Relaxed crystal structures

CoCuAl2 (Cmme), relaxed in r2SCAN:
{"group": "Cmme", "cell": {"a": 4.97, "b": 7.83, "c": 4.991}, "sites": [["Co", "4g", 0, 0.25, 0.3236], ["Cu", "4a", 0.25, 0, 0], ["Al", "4b", 0.25, 0, 0.5], ["Al", "4g", 0, 0.25, 0.8198]]}

SrCuAl3 (I4mm), relaxed in r2SCAN:
{"group": "I4mm", "cell": {"a": 4.267, "c": 11.114}, "sites": [["Sr", "2a", 0, 0, 0], ["Cu", "2a", 0, 0, 0.6197], ["Al", "2a", 0, 0, 0.3923], ["Al", "4b", 0, 0.5, 0.2412]]}

Na2CuAl4Si2 (I4/mmm), relaxed in r2SCAN:
{"group": "I4/mmm", "cell": {"a": 4.053, "c": 20.592}, "sites": [["Cu", "2a", 0, 0, 0], ["Al", "8g", 0, 0.5, 0.07], ["Si", "4e", 0, 0, 0.3539], ["Na", "4e", 0, 0, 0.2]]}

NaCuAl2Si (I4/mmm), relaxed in r2SCAN:
{"group": "I4/mmm", "cell": {"a": 4.015, "c": 21.575}, "sites": [["Cu", "2a", 0, 0, 0], ["Cu", "2b", 0, 0, 0.5], ["Al", "8g", 0, 0.5, 0.0751], ["Si", "4e", 0, 0, 0.3498], ["Na", "4e", 0, 0, 0.2016]]}

NaCuAl2Si (P4/nmm), relaxed in r2SCAN:
{"group": "P4/nmm", "origin": 1, "cell": {"a": 3.934, "c": 11.241}, "sites": [["Cu", "2c", 0, 0.5, 0.9856], ["Al", "4f", 0, 0, 0.1552], ["Si", "2c", 0, 0.5, 0.3029], ["Na", "2c", 0, 0.5, 0.5927]]}

Na2NiCuAl4Si2 (I4/mmm), relaxed in r2SCAN:
{"group": "I4/mmm", "cell": {"a": 3.983, "c": 21.472}, "sites": [["Cu", "2a", 0, 0, 0], ["Ni", "2b", 0, 0, 0.5], ["Al", "8g", 0, 0.5, 0.0739], ["Si", "4e", 0, 0, 0.351], ["Na", "4e", 0, 0, 0.2007]]}

Na2LiCuAl4Si2 (I4/mmm), relaxed in r2SCAN:
{"group": "I4/mmm", "cell": {"a": 4.159, "c": 20.51}, "sites": [["Cu", "2a", 0, 0, 0], ["Li", "2b", 0, 0, 0.5], ["Al", "8g", 0, 0.5, 0.0741], ["Si", "4e", 0, 0, 0.3529], ["Na", "4e", 0, 0, 0.1998]]}

NaLiCuAl4Si2 (I4mm), relaxed in r2SCAN:
{"group": "I4mm", "cell": {"a": 4.018, "c": 20.071}, "sites": [["Cu", "2a", 0, 0, 0], ["Al", "4b", 0, 0.5, 0.0724], ["Al", "4b", 0, 0.5, 0.9277], ["Si", "2a", 0, 0, 0.349], ["Si", "2a", 0, 0, 0.6514], ["Na", "2a", 0, 0, 0.2034], ["Li", "2a", 0, 0, 0.8039]]}

Li2CuAl4Si2 (I4/mmm), relaxed in r2SCAN:
{"group": "I4/mmm", "cell": {"a": 3.984, "c": 19.239}, "sites": [["Cu", "2a", 0, 0, 0], ["Al", "8g", 0, 0.5, 0.076], ["Si", "4e", 0, 0, 0.3408], ["Li", "4e", 0, 0, 0.2008]]}

Na2CuAl3Si3 (Imm2), relaxed in r2SCAN:
{"group": "Imm2", "cell": {"a": 4.166, "b": 4.01, "c": 20.044}, "sites": [["Cu", "2a", 0, 0, 0], ["Si", "2b", 0, 0.5, 0.068], ["Al", "2b", 0, 0.5, 0.565], ["Al", "2b", 0, 0.5, 0.9276], ["Al", "2b", 0, 0.5, 0.4289], ["Si", "2a", 0, 0, 0.3517], ["Si", "2a", 0, 0, 0.6402], ["Na", "2a", 0, 0, 0.1941], ["Na", "2a", 0, 0, 0.7976]]}

Na2CuZnAl3Si2 (Imm2), relaxed in r2SCAN:
{"group": "Imm2", "cell": {"a": 4.072, "b": 4.06, "c": 20.311}, "sites": [["Cu", "2a", 0, 0, 0], ["Zn", "2b", 0, 0.5, 0.0723], ["Al", "2b", 0, 0.5, 0.571], ["Al", "2b", 0, 0.5, 0.932], ["Al", "2b", 0, 0.5, 0.4311], ["Si", "2a", 0, 0, 0.3544], ["Si", "2a", 0, 0, 0.6453], ["Na", "2a", 0, 0, 0.1971], ["Na", "2a", 0, 0, 0.7986]]}

Na2CuBeAl3Si2 (Imm2), relaxed in r2SCAN:
{"group": "Imm2", "cell": {"a": 4.011, "b": 4.015, "c": 20.102}, "sites": [["Cu", "2a", 0, 0, 0], ["Be", "2b", 0, 0.5, 0.0689], ["Al", "2b", 0, 0.5, 0.5665], ["Al", "2b", 0, 0.5, 0.9311], ["Al", "2b", 0, 0.5, 0.4278], ["Si", "2a", 0, 0, 0.351], ["Si", "2a", 0, 0, 0.6377], ["Na", "2a", 0, 0, 0.1907], ["Na", "2a", 0, 0, 0.7933]]}

Na2CoCuAl4Si2 (I4/mmm), relaxed in r2SCAN:
{"group": "I4/mmm", "cell": {"a": 3.934, "c": 21.726}, "sites": [["Co", "2a", 0, 0, 0], ["Cu", "2b", 0, 0, 0.5], ["Al", "8g", 0, 0.5, 0.0748], ["Si", "4e", 0, 0, 0.3497], ["Na", "4e", 0, 0, 0.2016]]}

Na2PtCuAl4Si2 (I4/mmm), relaxed in r2SCAN:
{"group": "I4/mmm", "cell": {"a": 4.027, "c": 21.809}, "sites": [["Pt", "2a", 0, 0, 0], ["Cu", "2b", 0, 0, 0.5], ["Al", "8g", 0, 0.5, 0.0776], ["Si", "4e", 0, 0, 0.3492], ["Na", "4e", 0, 0, 0.2026]]}

Na2PtCuAl4Ge2 (I4/mmm), relaxed in r2SCAN:
{"group": "I4/mmm", "cell": {"a": 4.055, "c": 21.829}, "sites": [["Pt", "2a", 0, 0, 0], ["Cu", "2b", 0, 0, 0.5], ["Al", "8g", 0, 0.5, 0.0766], ["Ge", "4e", 0, 0, 0.3474], ["Na", "4e", 0, 0, 0.2015]]}

Na2PtCuAl4Ge2 (I4/mmm), relaxed in PBEsol:
{"group": "I4/mmm", "cell": {"a": 4.044, "c": 21.856}, "sites": [["Pt", "2a", 0, 0, 0], ["Cu", "2b", 0, 0, 0.5], ["Al", "8g", 0, 0.5, 0.0765], ["Ge", "4e", 0, 0, 0.3471], ["Na", "4e", 0, 0, 0.2019]]}

Na2PtCuAl4Ge2 (P4/nmm), relaxed in r2SCAN:
{"group": "P4/nmm", "origin": 1, "cell": {"a": 4.114, "c": 21.361}, "sites": [["Al", "2a", 0, 0, 0], ["Al", "2b", 0, 0, 0.5], ["Al", "4f", 0, 0, 0.1515], ["Pt", "2c", 0, 0.5, 0.0784], ["Cu", "2c", 0, 0.5, 0.9303], ["Ge", "2c", 0, 0.5, 0.7718], ["Na", "2c", 0, 0.5, 0.2769], ["Ge", "2c", 0, 0.5, 0.4258], ["Na", "2c", 0, 0.5, 0.6254]]}

Na2PtCuAl4Ge2 (P4mm), relaxed in r2SCAN:
{"group": "P4mm", "cell": {"a": 4.05, "c": 11.14}, "sites": [["Na", "1a", 0, 0, 0], ["Na", "1b", 0.5, 0.5, 0.5022], ["Al", "2c", 0.5, 0, 0.2426], ["Al", "2c", 0.5, 0, 0.7498], ["Ge", "1a", 0, 0, 0.3911], ["Pt", "1a", 0, 0, 0.6186], ["Ge", "1b", 0.5, 0.5, 0.8945], ["Cu", "1b", 0.5, 0.5, 0.1114]]}
